Relaxed point defects in H3Al29In6P36 (P3m1)

Each is one defect in a periodic cell, named by the atoms that it adds and removes. Nearby atoms may have rearranged, and its site needn't be the most stable one. Unless it was free, the lattice is the bulk crystal's, which may come from another functional.

One interstitial In atom (Al29H3In7P36, charge -1), loosely relaxed in r2SCAN:
75
Lattice="-5.8854 -10.1938 0 -11.7708 0 0 0 0 -12.8643" pbc="T T T"
Al -15.566 -6.7 -12.858
Al -9.896 -10.128 -12.831
Al -7.974 -6.67 -12.836
Al -9.782 -3.567 -12.828
Al -13.724 -3.51 -12.836
In -16.029 -9.277 -12.012
P -13.635 -10.153 -10.478
P -9.964 -10.116 -10.48
P -11.771 -6.809 -10.497
P -15.606 -6.738 -10.465
P -7.985 -6.727 -10.485
P -13.724 -3.585 -10.486
P -9.811 -3.56 -10.474
P -5.869 -3.398 -10.467
P -0.111 -0.053 -10.525
Al -13.679 -7.903 -9.669
Al -9.863 -7.902 -9.658
Al -11.763 -4.613 -9.651
Al -7.829 -4.531 -9.664
Al -3.92 -4.533 -9.63
In -9.854 -1.192 -9.552
In -2.105 -1.228 -9.57
Al -5.892 -1.142 -9.629
In -5.958 -7.92 -9.546
P -13.706 -7.92 -7.279
P -9.799 -7.924 -7.268
P -11.756 -4.531 -7.264
P -7.801 -4.512 -7.28
P -3.913 -4.502 -7.25
P -5.848 -1.14 -7.249
P -5.872 -7.903 -7.016
P -9.77 -1.142 -7.026
P -1.963 -1.137 -7.028
Al -13.66 -10.17 -6.454
Al -15.634 -6.758 -6.457
Al -11.752 -6.789 -6.466
Al -7.885 -6.749 -6.452
Al -9.78 -3.453 -6.452
Al -17.65 -10.186 -6.362
Al -9.821 -10.166 -6.413
Al -13.714 -3.43 -6.418
Al -5.863 -3.388 -6.436
P -13.564 -10.09 -4.093
P -11.752 -6.776 -4.072
P -15.526 -6.701 -4.092
P -8.024 -6.659 -4.1
P -9.792 -3.556 -4.101
P -13.684 -3.525 -4.051
P -5.866 -10.151 -4.025
P -9.906 -10.084 -4.05
P -5.853 -3.379 -4.032
In -5.907 -7.75 -3.355
In -9.692 -1.174 -3.337
Al -13.648 -7.877 -3.236
Al -9.851 -7.879 -3.219
Al -11.738 -4.58 -3.226
Al -7.82 -4.481 -3.224
Al -3.884 -4.509 -3.237
In -2.007 -1.151 -3.215
Al -5.856 -1.114 -3.233
P -13.649 -7.877 -0.863
P -9.798 -7.907 -0.83
P -5.959 -7.56 -0.827
P -11.746 -4.537 -0.838
P -7.796 -4.491 -0.838
P -3.919 -4.5 -0.849
P -9.474 -1.411 -0.83
P -5.845 -1.138 -0.846
P -2.149 -1.24 -0.671
H -6.168 -8.938 -0.625
H -10.744 -0.837 -0.617
H -1.006 -0.582 -0.15
Al -13.584 -10.131 -0.016
Al -11.741 -6.772 -0.03
Al -5.866 -3.373 -0.004

One interstitial In atom (Al29H3In7P36, charge -3), loosely relaxed in r2SCAN:
75
Lattice="-5.8854 -10.1938 0 -11.7708 0 0 0 0 -12.8643" pbc="T T T"
Al -13.607 -10.176 -12.765
Al -15.576 -6.908 -12.81
Al -7.918 -6.747 -12.809
Al -9.768 -3.55 -12.815
Al -3.869 -0.103 -12.842
In -16.097 -9.465 -11.769
H -7.778 -9.007 -11.751
P -6.697 -9.703 -11.062
P -9.893 -10.186 -10.459
P -11.747 -6.842 -10.496
P -8.021 -6.579 -10.451
P -13.686 -3.603 -10.5
P -9.834 -3.468 -10.467
P -5.841 -3.418 -10.46
P -15.55 -6.754 -10.421
P -7.704 -0.041 -10.379
Al -13.632 -7.988 -9.66
Al -9.818 -7.945 -9.685
Al -11.717 -4.629 -9.675
In -5.976 -7.821 -9.556
Al -3.88 -4.537 -9.621
Al -7.863 -4.417 -9.645
Al -5.824 -1.167 -9.611
In -1.883 -1.238 -9.611
In -10.223 -1.062 -9.574
P -9.776 -7.96 -7.287
P -13.663 -7.948 -7.27
P -11.723 -4.56 -7.278
P -7.778 -4.513 -7.257
P -3.882 -4.526 -7.239
P -5.809 -1.171 -7.227
P -1.92 -1.161 -7.076
P -5.853 -7.931 -7.038
P -9.719 -1.17 -7.033
Al -15.591 -6.785 -6.475
Al -11.719 -6.811 -6.463
Al -7.882 -6.773 -6.472
Al -9.769 -3.465 -6.452
Al -7.737 -0.005 -6.461
Al -13.684 -3.451 -6.429
Al -5.824 -3.408 -6.415
Al -11.718 -0.05 -6.378
Al -3.9 -0.007 -6.416
P -13.538 -10.137 -4.095
P -15.491 -6.755 -4.113
P -11.728 -6.815 -4.063
P -8.025 -6.697 -4.122
P -13.674 -3.559 -4.058
P -9.784 -3.598 -4.099
P -0.046 -0.022 -4.056
P -9.882 -10.135 -4.047
P -5.828 -3.429 -4.01
In -5.895 -7.804 -3.378
In -9.722 -1.186 -3.347
Al -13.621 -7.931 -3.239
Al -9.829 -7.927 -3.2
Al -11.729 -4.61 -3.215
Al -3.857 -4.573 -3.212
Al -7.816 -4.532 -3.218
Al -5.835 -1.15 -3.205
In -2.039 -1.222 -3.063
P -13.609 -7.957 -0.859
H -6.115 -9.01 -0.766
P -9.762 -7.994 -0.801
P -5.915 -7.613 -0.844
P -11.742 -4.57 -0.819
P -3.881 -4.638 -0.815
P -7.791 -4.54 -0.819
P -9.536 -1.363 -0.792
P -5.845 -1.18 -0.815
H -10.879 -0.905 -0.654
P -1.896 -1.195 -0.586
Al -11.701 -6.828 -0.034
Al -13.743 -3.443 -0.023
Al -5.816 -3.44 -0.008

One interstitial In atom (Al29H3In7P36, charge +2, atomic moments summing to 0.5 μB), loosely relaxed in r2SCAN:
75
Lattice="-5.8854 -10.1938 0 -11.7708 0 0 0 0 -12.8643" pbc="T T T"
Al -5.876 -3.395 -12.858
Al -9.899 -10.137 -12.836
Al -7.948 -6.712 -12.836
Al -13.725 -3.501 -12.838
Al -9.783 -3.526 -12.837
In -16.112 -9.305 -11.903
P -13.675 -10.138 -10.498
P -9.983 -10.086 -10.48
P -15.615 -6.782 -10.502
P -11.782 -6.799 -10.496
P -7.986 -6.723 -10.475
P -13.726 -3.595 -10.481
P -9.815 -3.546 -10.476
P -5.891 -3.404 -10.473
P -0.064 -0.033 -10.304
Al -13.674 -7.897 -9.65
Al -3.943 -4.536 -9.65
Al -9.873 -7.879 -9.628
Al -11.759 -4.606 -9.631
Al -7.841 -4.525 -9.647
Al -5.898 -1.153 -9.648
In -2.162 -1.244 -9.624
In -5.978 -7.847 -9.464
In -9.789 -1.246 -9.463
P -13.699 -7.913 -7.277
P -9.793 -7.91 -7.255
P -11.745 -4.528 -7.257
P -7.805 -4.509 -7.268
P -3.903 -4.504 -7.271
P -5.85 -1.135 -7.27
P -1.95 -1.127 -7.096
P -5.862 -7.871 -6.979
P -9.748 -1.141 -6.978
Al -13.639 -10.154 -6.451
Al -11.75 -6.784 -6.459
Al -15.611 -6.739 -6.451
Al -5.861 -3.388 -6.452
Al -17.639 -10.182 -6.387
Al -9.815 -10.16 -6.446
Al -7.885 -6.736 -6.432
Al -9.775 -3.461 -6.435
Al -13.703 -3.42 -6.446
P -13.55 -10.091 -4.09
P -9.889 -10.095 -4.069
P -11.749 -6.78 -4.061
P -15.511 -6.692 -4.091
P -7.999 -6.681 -4.074
P -9.785 -3.577 -4.077
P -13.683 -3.509 -4.07
P -17.624 -10.168 -4.034
P -5.858 -3.385 -4.049
In -5.867 -7.772 -3.388
In -9.672 -1.186 -3.39
Al -13.651 -7.884 -3.257
Al -3.885 -4.496 -3.269
Al -5.838 -1.124 -3.268
Al -9.845 -7.887 -3.229
Al -11.751 -4.578 -3.231
Al -7.809 -4.506 -3.228
In -1.998 -1.148 -3.217
P -13.677 -7.896 -0.859
P -3.924 -4.479 -0.867
P -5.843 -1.163 -0.866
P -9.802 -7.917 -0.834
P -5.918 -7.602 -0.828
P -11.754 -4.53 -0.834
P -7.808 -4.511 -0.83
P -9.546 -1.322 -0.83
H -6.11 -9.007 -0.703
P -2.154 -1.242 -0.671
H -10.864 -0.797 -0.7
H -1.032 -0.593 -0.116
Al -13.56 -10.147 -0.037
Al -11.736 -6.775 -0.02
Al -15.566 -6.668 -0.038

One interstitial Al atom (Al30H3In6P36, charge +1), loosely relaxed in r2SCAN:
75
Lattice="-5.8854 -10.1938 0 -11.7708 0 0 0 0 -12.8643" pbc="T T T"
Al -9.918 -10.146 -12.85
Al -13.742 -3.511 -12.852
Al -7.922 -6.715 -12.849
Al -9.776 -3.5 -12.85
Al -15.905 -9.181 -11.712
P -0.031 -0.016 -10.638
P -13.671 -10.13 -10.495
P -9.95 -10.1 -10.485
P -15.602 -6.782 -10.5
P -11.768 -6.794 -10.508
P -7.981 -6.718 -10.483
P -13.722 -3.56 -10.485
P -9.808 -3.548 -10.483
P -5.876 -3.397 -10.477
Al -13.66 -7.892 -9.654
Al -9.862 -7.885 -9.651
Al -11.76 -4.598 -9.654
Al -7.828 -4.519 -9.657
Al -3.926 -4.534 -9.647
In -2.061 -1.186 -9.636
Al -5.889 -1.14 -9.645
In -5.975 -7.923 -9.548
In -9.853 -1.209 -9.549
P -13.699 -7.913 -7.273
P -9.791 -7.912 -7.27
P -11.744 -4.527 -7.273
P -7.806 -4.509 -7.273
P -3.91 -4.508 -7.264
P -5.86 -1.138 -7.262
P -1.951 -1.13 -7.102
P -5.868 -7.898 -7.044
P -9.774 -1.136 -7.045
Al -13.666 -10.164 -6.455
Al -9.822 -10.163 -6.452
Al -15.632 -6.756 -6.457
Al -11.743 -6.781 -6.468
Al -13.708 -3.426 -6.454
Al -17.644 -10.187 -6.382
Al -7.873 -6.748 -6.447
Al -9.778 -3.446 -6.447
Al -5.863 -3.388 -6.44
P -13.584 -10.102 -4.087
P -9.913 -10.09 -4.081
P -11.746 -6.779 -4.075
P -15.538 -6.714 -4.089
P -7.979 -6.697 -4.08
P -9.788 -3.555 -4.082
P -13.693 -3.531 -4.08
P -5.88 -10.182 -4.032
P -5.855 -3.383 -4.037
Al -13.65 -7.882 -3.261
In -5.877 -7.808 -3.293
In -9.711 -1.178 -3.298
Al -9.84 -7.884 -3.233
Al -11.747 -4.577 -3.235
Al -7.814 -4.511 -3.24
Al -3.89 -4.516 -3.248
In -2.033 -1.168 -3.229
Al -5.858 -1.115 -3.247
P -13.64 -7.874 -0.873
P -3.93 -4.531 -0.85
P -9.783 -7.918 -0.839
P -11.746 -4.516 -0.841
P -7.808 -4.508 -0.843
P -9.614 -1.265 -0.753
P -5.895 -1.139 -0.848
P -5.899 -7.686 -0.749
P -2.184 -1.259 -0.693
H -6.062 -9.06 -0.478
H -10.887 -0.723 -0.48
H -1.043 -0.601 -0.174
Al -13.65 -10.107 -0.025
Al -15.574 -6.76 -0.027
Al -11.717 -6.763 -0.042
Al -5.87 -3.389 -0.009

One interstitial Al atom (Al30H3In6P36, charge +3), loosely relaxed in r2SCAN:
75
Lattice="-5.8854 -10.1938 0 -11.7708 0 0 0 0 -12.8643" pbc="T T T"
H -1.286 -0.764 -12.36
H -10.444 -0.858 -12.335
H -5.854 -9.812 -11.646
P -13.62 -10.111 -10.564
P -9.921 -10.081 -10.569
P -15.575 -6.719 -10.554
P -7.96 -6.698 -10.552
P -13.688 -3.505 -10.562
P -9.79 -3.51 -10.562
P -11.77 -6.78 -10.537
P -5.853 -3.374 -10.521
P -5.886 -10.105 -10.254
Al -13.685 -7.885 -9.727
Al -9.844 -7.865 -9.722
Al -11.742 -4.567 -9.729
Al -7.814 -4.493 -9.741
Al -3.89 -4.506 -9.743
Al -5.872 -1.111 -9.744
In -5.886 -7.711 -9.564
In -9.694 -1.174 -9.638
In -2.089 -1.17 -9.647
P -13.709 -7.889 -7.338
P -9.79 -7.877 -7.334
P -11.739 -4.516 -7.339
P -7.795 -4.482 -7.348
P -3.902 -4.484 -7.347
P -5.859 -1.114 -7.347
P -9.77 -1.112 -7.064
P -1.959 -1.102 -7.078
P -5.865 -7.83 -7.042
Al -13.639 -10.121 -6.53
Al -9.862 -10.11 -6.532
Al -5.87 -10.12 -6.494
Al -11.756 -6.771 -6.537
Al -15.612 -6.712 -6.507
Al -7.887 -6.706 -6.508
Al -9.774 -3.457 -6.534
Al -13.702 -3.441 -6.534
Al -5.849 -3.363 -6.527
P -13.548 -10.053 -4.132
P -10.01 -10.011 -4.132
P -11.778 -6.78 -4.129
P -15.509 -6.668 -4.14
P -8.035 -6.639 -4.142
P -13.673 -3.583 -4.133
P -9.782 -3.615 -4.135
P -5.843 -3.37 -4.116
P -5.897 -10.033 -3.971
In -9.687 -1.196 -3.819
In -2.12 -1.175 -3.739
In -5.892 -7.53 -3.28
Al -7.775 -4.478 -3.258
Al -3.903 -4.493 -3.268
Al -5.878 -1.145 -3.27
Al -13.675 -7.85 -3.246
Al -9.864 -7.822 -3.241
Al -11.739 -4.605 -3.246
Al -17.631 -10.173 -1.516
P -13.702 -7.912 -0.875
P -9.799 -7.9 -0.873
P -11.735 -4.559 -0.879
P -7.774 -4.544 -0.881
P -3.92 -4.543 -0.884
P -5.867 -1.153 -0.893
P -5.868 -7.937 -0.761
P -9.783 -1.161 -0.697
P -1.957 -1.162 -0.69
Al -13.64 -10.143 -0.074
Al -9.88 -10.131 -0.079
Al -15.644 -6.798 -0.058
Al -11.756 -6.799 -0.051
Al -7.858 -6.794 -0.055
Al -13.71 -3.519 -0.068
Al -9.76 -3.523 -0.075
Al -5.849 -3.398 -0.04

One interstitial Al atom (Al30H3In6P36, charge -1), loosely relaxed in r2SCAN:
75
Lattice="-5.8854 -10.1938 0 -11.7708 0 0 0 0 -12.8643" pbc="T T T"
Al -9.585 -9.921 -12.784
Al -15.587 -6.803 -12.828
Al -13.692 -3.467 -12.801
Al -9.782 -3.472 -12.795
Al -7.878 -7.459 -12.664
H -8.065 -9.062 -12.155
P -11.749 -0.002 -10.84
P -13.629 -10.11 -10.518
P -9.914 -10.096 -10.454
P -11.741 -6.774 -10.512
P -15.584 -6.736 -10.478
P -13.691 -3.505 -10.455
P -9.793 -3.5 -10.451
P -5.855 -3.349 -10.501
P -7.928 -6.707 -10.447
In -5.876 -8.018 -9.666
Al -13.658 -7.89 -9.701
Al -11.744 -4.571 -9.656
Al -7.803 -4.49 -9.692
Al -3.905 -4.512 -9.689
In -9.858 -1.072 -9.666
Al -5.887 -1.09 -9.681
In -1.895 -1.071 -9.686
Al -9.825 -7.879 -9.649
P -13.698 -7.909 -7.311
P -9.797 -7.889 -7.267
P -11.744 -4.521 -7.273
P -7.793 -4.507 -7.295
P -3.916 -4.521 -7.298
P -5.861 -1.099 -7.304
P -5.86 -7.943 -7.109
P -9.756 -1.141 -7.115
P -1.956 -1.143 -7.131
Al -13.679 -10.156 -6.47
Al -9.811 -10.154 -6.491
Al -15.647 -6.784 -6.492
Al -11.765 -6.774 -6.481
Al -7.837 -6.759 -6.472
Al -13.724 -3.437 -6.454
Al -9.768 -3.435 -6.457
Al -5.853 -3.344 -6.506
Al -11.747 -0.039 -6.43
P -13.622 -10.098 -4.092
P -9.907 -10.053 -4.127
P -15.584 -6.794 -4.126
P -11.787 -6.77 -4.096
P -7.928 -6.701 -4.097
P -13.799 -3.654 -4.091
P -9.752 -3.605 -4.088
P -5.853 -3.24 -4.134
P -11.789 -0.176 -4.095
In -5.883 -8.019 -3.345
Al -13.686 -7.886 -3.261
Al -9.839 -7.835 -3.328
Al -11.768 -4.556 -3.267
In -2.114 -1.281 -3.298
Al -4.12 -4.616 -3.241
Al -7.677 -4.482 -3.245
In -9.703 -1.234 -3.248
Al -5.849 -1.034 -3.24
Al -5.978 -5.745 -1.569
P -9.89 -7.81 -0.973
P -13.681 -7.895 -0.858
P -11.744 -4.479 -0.85
P -3.906 -4.506 -0.829
P -7.795 -4.424 -0.838
P -2.095 -1.261 -0.766
P -5.677 -1.006 -0.846
P -5.765 -7.931 -0.734
P -9.497 -1.241 -0.723
H -0.833 -0.709 -0.488
H -10.589 -0.466 -0.263
Al -13.511 -10.144 -0.018
Al -11.761 -6.728 -0.047
Al -5.867 -3.215 -0.033

One interstitial Al atom (Al30H3In6P36, charge -3), loosely relaxed in r2SCAN:
75
Lattice="-5.8854 -10.1938 0 -11.7708 0 0 0 0 -12.8643" pbc="T T T"
Al -13.484 -10.148 -12.761
Al -11.662 -6.812 -12.835
Al -15.498 -6.657 -12.778
Al -13.521 -3.394 -12.789
Al -5.799 -3.312 -12.808
Al -7.819 -6.615 -12.678
Al -9.463 -10.025 -12.574
Al -9.877 -3.381 -12.634
In -11.681 -1.505 -11.538
P -7.265 -9.691 -11.291
P -13.809 -10.144 -10.398
P -11.673 -6.78 -10.436
P -15.513 -6.733 -10.445
P -13.678 -3.519 -10.411
P -5.838 -3.384 -10.401
P -10.233 -10.068 -10.339
P -7.695 -6.765 -10.329
P -9.667 -3.424 -10.256
In -5.534 -8.561 -9.645
Al -13.623 -7.89 -9.644
Al -9.691 -7.854 -9.648
Al -7.753 -4.581 -9.579
Al -3.895 -4.557 -9.617
Al -11.646 -4.55 -9.632
Al -6.094 -1.16 -9.575
In -2.253 -1.077 -9.56
Al -9.962 -0.878 -9.57
P -13.678 -7.908 -7.227
P -9.738 -7.872 -7.229
P -11.701 -4.535 -7.234
P -7.76 -4.508 -7.175
P -3.911 -4.527 -7.214
P -9.768 -1.121 -7.156
P -5.88 -1.15 -7.193
P -5.865 -7.893 -7.023
P -1.942 -1.119 -7.04
Al -9.838 -10.127 -6.459
Al -13.693 -3.46 -6.471
Al -13.695 -10.169 -6.426
Al -17.591 -10.15 -6.367
Al -15.656 -6.788 -6.41
Al -11.718 -6.793 -6.423
Al -7.8 -6.746 -6.36
Al -9.737 -3.404 -6.448
Al -5.841 -3.389 -6.342
P -9.99 -10.028 -4.1
P -13.678 -3.664 -4.12
P -9.755 -3.561 -4.057
P -13.591 -10.111 -4.042
P -15.533 -6.756 -4.023
P -11.717 -6.811 -4.012
P -7.946 -6.674 -3.981
P -11.795 -0.047 -4.01
P -5.82 -3.369 -3.926
In -2.159 -1.266 -3.439
Al -13.637 -7.904 -3.166
In -5.872 -7.876 -3.206
Al -11.701 -4.603 -3.191
Al -3.867 -4.558 -3.15
In -9.718 -1.189 -3.237
Al -9.79 -7.87 -3.121
Al -7.796 -4.489 -3.1
Al -5.852 -1.084 -3.109
P -2.164 -1.288 -0.943
H -0.944 -0.585 -0.93
P -13.627 -7.915 -0.768
P -11.67 -4.602 -0.81
P -3.808 -4.446 -0.762
P -9.666 -7.866 -0.735
P -5.786 -7.551 -0.691
P -7.816 -4.37 -0.71
P -9.44 -1.187 -0.719
P -5.661 -1.041 -0.718
H -10.461 -0.244 -0.452
H -5.854 -8.851 -0.121

One interstitial Al atom (Al30H3In6P36, charge +2, atomic moments summing to 0.4 μB), loosely relaxed in r2SCAN:
75
Lattice="-5.8854 -10.1938 0 -11.7708 0 0 0 0 -12.8643" pbc="T T T"
Al -7.925 -6.725 -12.853
Al -9.785 -3.497 -12.854
Al -15.837 -9.141 -11.519
P -0.003 0 -10.6
P -13.709 -10.1 -10.517
P -9.967 -10.097 -10.5
P -15.596 -6.829 -10.522
P -11.761 -6.786 -10.509
P -7.988 -6.723 -10.489
P -13.731 -3.578 -10.499
P -9.813 -3.551 -10.489
P -5.894 -3.405 -10.487
Al -7.844 -4.53 -9.651
Al -3.945 -4.527 -9.654
Al -5.89 -1.155 -9.655
In -2.084 -1.199 -9.658
Al -13.628 -7.871 -9.627
Al -9.865 -7.886 -9.642
Al -11.762 -4.595 -9.645
In -6.016 -7.913 -9.503
In -9.865 -1.249 -9.503
P -13.701 -7.915 -7.264
P -9.794 -7.91 -7.267
P -11.745 -4.527 -7.27
P -7.816 -4.516 -7.273
P -3.916 -4.514 -7.279
P -5.866 -1.14 -7.28
P -1.946 -1.124 -7.127
P -5.869 -7.893 -7.021
P -9.77 -1.138 -7.021
Al -13.662 -10.165 -6.45
Al -9.821 -10.163 -6.467
Al -15.631 -6.753 -6.453
Al -11.746 -6.781 -6.459
Al -13.709 -3.424 -6.468
Al -5.876 -3.395 -6.452
Al -17.645 -10.188 -6.377
Al -7.88 -6.748 -6.433
Al -9.781 -3.452 -6.434
P -13.585 -10.105 -4.087
P -9.914 -10.096 -4.095
P -11.754 -6.783 -4.066
P -15.541 -6.716 -4.09
P -7.986 -6.703 -4.07
P -9.795 -3.56 -4.072
P -13.699 -3.532 -4.095
P -5.865 -3.389 -4.051
P -5.883 -10.188 -4.031
Al -13.661 -7.889 -3.266
In -5.879 -7.814 -3.302
Al -3.897 -4.514 -3.273
In -9.712 -1.18 -3.305
Al -5.858 -1.123 -3.272
Al -9.848 -7.893 -3.238
Al -11.757 -4.578 -3.239
Al -7.82 -4.516 -3.242
In -2.037 -1.173 -3.242
P -13.67 -7.893 -0.863
P -3.934 -4.504 -0.866
P -5.87 -1.157 -0.865
P -9.794 -7.92 -0.842
P -5.885 -7.687 -0.751
P -11.755 -4.519 -0.842
P -7.817 -4.514 -0.845
P -9.606 -1.25 -0.752
P -2.162 -1.246 -0.702
H -5.955 -9.057 -0.451
H -10.832 -0.635 -0.458
H -1.02 -0.587 -0.205
Al -13.605 -10.139 -0.065
Al -15.58 -6.71 -0.068
Al -9.904 -10.145 0
Al -11.728 -6.768 -0.039
Al -13.737 -3.5 0
Al -5.885 -3.398 -0.017

One interstitial Al atom (Al30H3In6P36, charge -2, atomic moments summing to 0.4 μB), loosely relaxed in r2SCAN:
75
Lattice="-5.8854 -10.1938 0 -11.7708 0 0 0 0 -12.8643" pbc="T T T"
Al -13.474 -10.142 -12.763
Al -11.669 -6.797 -12.841
Al -15.515 -6.68 -12.781
Al -13.559 -3.422 -12.799
Al -5.801 -3.314 -12.811
Al -7.838 -6.605 -12.694
Al -9.86 -3.358 -12.655
Al -9.5 -10.003 -12.596
In -11.687 -1.488 -11.553
P -7.246 -9.655 -11.259
P -13.788 -10.146 -10.395
P -10.222 -10.063 -10.351
P -15.543 -6.778 -10.434
P -11.692 -6.753 -10.443
P -13.7 -3.521 -10.416
P -5.836 -3.386 -10.405
P -7.772 -6.723 -10.345
P -9.684 -3.38 -10.262
In -5.584 -8.533 -9.659
Al -13.618 -7.891 -9.634
Al -9.733 -7.843 -9.639
Al -3.913 -4.576 -9.609
Al -11.668 -4.527 -9.621
Al -7.765 -4.542 -9.572
Al -6.075 -1.162 -9.57
In -2.264 -1.081 -9.552
Al -9.912 -0.923 -9.539
P -13.661 -7.914 -7.223
P -9.741 -7.884 -7.227
P -11.698 -4.534 -7.225
P -7.751 -4.515 -7.172
P -3.903 -4.538 -7.211
P -5.863 -1.157 -7.191
P -5.845 -7.931 -7.071
P -9.746 -1.13 -7.128
P -1.935 -1.128 -7.041
Al -9.826 -10.138 -6.45
Al -13.689 -3.461 -6.46
Al -17.584 -10.178 -6.357
Al -13.67 -10.174 -6.413
Al -15.638 -6.803 -6.42
Al -11.709 -6.791 -6.414
Al -7.795 -6.765 -6.39
Al -9.729 -3.416 -6.435
Al -5.831 -3.394 -6.341
P -9.971 -10.038 -4.089
P -13.675 -3.645 -4.102
P -9.751 -3.562 -4.052
P -13.578 -10.113 -4.035
P -15.537 -6.765 -4.031
P -11.72 -6.807 -4.007
P -7.928 -6.685 -4.006
P -11.791 -0.05 -4.001
P -5.815 -3.371 -3.927
In -2.145 -1.257 -3.408
Al -13.639 -7.906 -3.167
In -5.868 -7.881 -3.197
Al -11.699 -4.597 -3.189
Al -3.867 -4.565 -3.158
In -9.708 -1.189 -3.248
Al -9.783 -7.868 -3.143
Al -7.788 -4.496 -3.116
Al -5.842 -1.089 -3.11
P -2.157 -1.276 -0.904
H -0.929 -0.6 -0.895
P -13.63 -7.909 -0.767
P -9.678 -7.849 -0.755
P -11.673 -4.576 -0.805
P -3.822 -4.464 -0.765
P -5.805 -7.555 -0.691
P -7.816 -4.367 -0.722
P -9.43 -1.171 -0.734
P -5.659 -1.045 -0.72
H -10.452 -0.23 -0.469
H -5.864 -8.861 -0.138

One interstitial P atom (Al29H3In6P37, charge +1), loosely relaxed in r2SCAN:
75
Lattice="-5.8854 -10.1938 0 -11.7708 0 0 0 0 -12.8643" pbc="T T T"
Al -7.896 -6.642 -12.856
Al -15.531 -6.739 -12.814
P -6.282 -9.575 -12.534
H -7.641 -9.244 -12.237
P -13.553 -10.075 -10.515
P -9.891 -10.063 -10.53
P -5.822 -9.983 -10.457
P -11.735 -6.764 -10.521
P -15.519 -6.691 -10.462
P -7.957 -6.646 -10.489
P -13.668 -3.494 -10.521
P -9.783 -3.493 -10.517
P -5.837 -3.365 -10.498
Al -13.631 -7.863 -9.651
Al -9.824 -7.848 -9.665
Al -11.726 -4.561 -9.678
Al -7.805 -4.455 -9.66
Al -3.869 -4.477 -9.67
In -9.689 -1.115 -9.708
Al -5.833 -1.11 -9.685
In -1.982 -1.108 -9.686
In -5.868 -7.669 -9.517
P -13.683 -7.893 -7.273
P -9.764 -7.888 -7.282
P -11.721 -4.524 -7.3
P -7.792 -4.487 -7.272
P -3.896 -4.504 -7.285
P -5.846 -1.118 -7.301
P -9.778 -1.093 -7.152
P -1.93 -1.115 -7.14
P -5.851 -7.864 -7.02
Al -13.666 -10.152 -6.493
Al -9.813 -10.145 -6.499
Al -11.727 -6.777 -6.473
Al -13.691 -3.43 -6.509
Al -9.772 -3.399 -6.498
Al -5.839 -3.365 -6.468
Al -17.63 -10.167 -6.396
Al -15.616 -6.746 -6.431
Al -7.85 -6.729 -6.423
P -13.696 -3.61 -4.152
P -13.606 -10.11 -4.122
P -9.933 -10.077 -4.134
P -15.574 -6.77 -4.056
P -11.742 -6.794 -4.074
P -9.777 -3.55 -4.129
P -5.841 -3.385 -4.065
P -7.926 -6.715 -4.046
P -11.787 -0.036 -4.031
In -2.098 -1.247 -3.36
Al -13.657 -7.901 -3.257
Al -9.818 -7.881 -3.25
Al -11.729 -4.581 -3.27
Al -3.897 -4.56 -3.272
Al -7.805 -4.503 -3.268
In -9.709 -1.19 -3.286
Al -5.872 -1.113 -3.29
In -5.874 -7.899 -3.156
P -13.664 -7.913 -0.857
P -9.745 -7.923 -0.856
P -3.966 -4.598 -0.877
P -11.743 -4.537 -0.87
P -7.815 -4.471 -0.876
P -2.408 -1.493 -0.869
P -5.887 -1.144 -0.892
P -9.507 -1.256 -0.766
P -5.823 -7.643 -0.564
H -1.136 -0.891 -0.543
H -10.718 -0.566 -0.427
Al -11.709 -6.794 -0.055
Al -9.909 -10.173 -0.037
Al -13.594 -10.139 -0.013
Al -13.777 -3.614 -0.023
Al -9.778 -3.475 -0.016
Al -5.86 -3.383 -0.032

One interstitial P atom (Al29H3In6P37, charge +3), loosely relaxed in r2SCAN:
75
Lattice="-5.8854 -10.1938 0 -11.7708 0 0 0 0 -12.8643" pbc="T T T"
P -16.333 -8.735 -11.916
H -0.649 -0.357 -11.704
P -15.6 -6.921 -10.672
P -9.937 -10.055 -10.554
P -5.817 -10.054 -10.57
P -9.839 -3.556 -10.56
P -13.619 -10.134 -10.536
P -11.807 -6.789 -10.543
P -8.078 -6.64 -10.542
P -13.733 -3.582 -10.549
P -5.915 -3.369 -10.536
Al -13.649 -7.945 -9.667
Al -11.766 -4.606 -9.67
Al -7.861 -4.467 -9.664
Al -4.005 -4.494 -9.719
In -9.708 -1.238 -9.659
Al -5.872 -1.119 -9.69
Al -9.906 -7.863 -9.649
In -2.251 -1.265 -9.56
In -6.13 -7.679 -9.47
P -13.701 -7.914 -7.297
P -9.774 -7.906 -7.28
P -11.734 -4.539 -7.309
P -7.803 -4.533 -7.289
P -3.925 -4.547 -7.342
P -5.858 -1.134 -7.317
P -9.769 -1.151 -7.146
P -1.96 -1.141 -7.093
P -5.85 -7.918 -7.029
Al -13.674 -10.172 -6.502
Al -9.849 -10.149 -6.476
Al -11.741 -6.788 -6.495
Al -13.706 -3.47 -6.521
Al -9.774 -3.449 -6.49
Al -5.867 -3.383 -6.497
Al -15.613 -6.766 -6.449
Al -7.864 -6.76 -6.405
Al -11.731 -0.035 -6.433
P -13.694 -3.577 -4.16
P -13.621 -10.106 -4.138
P -9.944 -10.076 -4.12
P -11.74 -6.792 -4.108
P -15.571 -6.734 -4.064
P -9.765 -3.589 -4.133
P -5.861 -3.364 -4.101
P -11.769 -0.076 -4.092
P -7.9 -6.75 -4.024
In -2.089 -1.214 -3.351
Al -13.65 -7.892 -3.306
Al -9.829 -7.879 -3.261
Al -11.734 -4.586 -3.296
Al -7.785 -4.523 -3.289
Al -3.91 -4.492 -3.33
In -9.705 -1.223 -3.326
Al -5.891 -1.099 -3.296
In -5.827 -7.962 -3.217
P -9.759 -7.87 -0.871
P -13.669 -7.834 -0.909
P -11.72 -4.503 -0.898
P -7.763 -4.502 -0.897
P -3.877 -4.257 -0.939
P -5.938 -1.051 -0.895
P -9.611 -1.254 -0.787
P -2.154 -1.144 -0.805
P -5.75 -7.684 -0.57
H -1.049 -0.293 -0.618
H -10.877 -0.715 -0.481
Al -15.491 -6.449 -0.245
Al -9.93 -10.099 -0.069
Al -11.718 -6.746 -0.077
Al -9.741 -3.502 -0.063
Al -13.634 -3.38 -0.057
Al -5.893 -3.289 -0.069
Al -13.719 -10.061 -0.031
Al -7.871 -6.69 -0.022
